Relaxed surfaces of ZrAs2Zn (P3m1)

Miller indices refer to the conventional cell with roughly a = 3.9 Å, c = 6.6 Å. A slab's termination, or an adsorbate's site, needn't be the most stable one. Unless it was free, the lattice is the bulk crystal's, which may come from another functional.

A (01-11) slab (10 As, 5 Zn and 5 Zr atoms), relaxed in r2SCAN with the first 4 atoms held:
20
Lattice="3.9176 0 0 -1.9588 7.3761 0 0 0 28.1488" pbc="T T F"
As 1.959 1.251 13.525
Zr 0 3.072 13.855
As 1.959 5.08 14.088
Zn 0 6.506 14.624
As 0 5.565 7.644
As 1.958 1.865 8.022
Zr 1.96 7.278 8.082
Zn 0 3.332 8.446
As 1.959 7.175 10.699
Zr 1.959 1.646 10.797
As 0 3.59 11.083
Zn 1.959 4.984 11.577
As -0.001 2.808 16.606
Zr 1.96 4.608 16.805
As 0 6.726 17.046
Zn 0.001 0.754 17.83
Zr 0.001 6.295 19.565
As 1.96 4.491 19.654
Zn 1.957 2.166 19.982
As -0.002 0.764 20.358

A (01-12) slab (14 As, 7 Zn and 7 Zr atoms), relaxed in r2SCAN with the first 12 atoms held:
28
Lattice="3.9176 0 0 0 9.4308 0 0 0 29.8269" pbc="T T F"
As 1.959 6.822 12.212
Zn 0 8.343 12.264
Zr 0 4.844 12.633
As 1.959 3.012 12.902
Zn 1.959 1.354 14.62
As 0 9.263 14.569
Zr 1.959 7.285 14.989
As 0 5.454 15.258
As 1.959 2.273 16.925
Zn 0 3.795 16.977
Zr 0 0.295 17.346
As 1.959 7.895 17.614
As 1.959 1.815 7.347
Zn 0 3.064 7.86
As 1.959 7.595 7.995
Zr 0 9.312 8.135
As 0 4.455 9.834
Zn 1.959 6.052 9.787
Zr 1.959 2.463 10.284
As 0 0.64 10.638
As 0 4.792 19.192
Zn 1.959 6.393 19.509
Zr 1.959 2.733 19.733
As 0 0.94 19.985
Zn 0 8.404 21.277
Zr 0 5.098 21.755
As 1.959 7.155 21.921
As 1.959 3.418 22.276

A (10-10) slab (10 As, 5 Zn and 5 Zr atoms), relaxed in r2SCAN with the first 9 atoms held:
20
Lattice="3.9176 0 0 0 6.5495 0 0 0 30.8329" pbc="T T F"
Zr 0 6.494 12.024
As 1.959 1.621 13.155
Zn 0 2.64 14.286
As 0 5.029 14.286
Zr 1.959 6.494 15.416
As 0 1.621 16.547
Zn 1.959 2.64 17.678
As 1.959 5.029 17.678
Zr 0 6.494 18.809
As 0 5.254 7.258
Zr 1.959 6.31 8.661
Zn 0 4.068 9.346
As 0 1.601 9.538
Zn 1.959 2.363 10.859
As 1.959 4.865 10.916
As 1.959 1.686 19.921
As 0 4.997 21.039
Zn 0 2.595 21.37
Zr 1.959 0.164 22.053
As 0 1.325 23.447

A (01-13) slab (14 As, 7 Zn and 7 Zr atoms), relaxed in r2SCAN with the first 10 atoms held:
28
Lattice="3.9176 0 0 -1.9588 12.1035 0 0 0 27.6789" pbc="T T F"
As 1.959 7.534 11.417
Zr 0 5.676 12.215
As 1.959 3.932 12.835
Zn 1.959 11.89 13.008
As 0 10.387 13.253
Zr 1.959 8.529 14.051
As 0 6.785 14.671
Zn 1.959 2.64 14.844
As 0 1.137 15.089
Zr 0 11.382 15.887
As 1.959 1.531 7.579
Zn 0 2.834 7.785
Zr 1.959 11.922 8.757
As 0 10.209 8.958
As 0 4.685 9.311
Zn 1.959 5.968 9.662
Zr 1.959 2.791 10.409
As 0 1.114 11.039
Zn 0 9.146 11.079
As 1.959 9.612 16.474
As 1.959 4.003 16.817
Zn 0 5.613 16.827
Zr 0 1.979 17.805
Zn 1.959 7.956 18.156
As 1.959 0.292 18.303
As 0 6.856 19.024
Zr 1.959 4.783 19.273
As 0 3.253 20.123
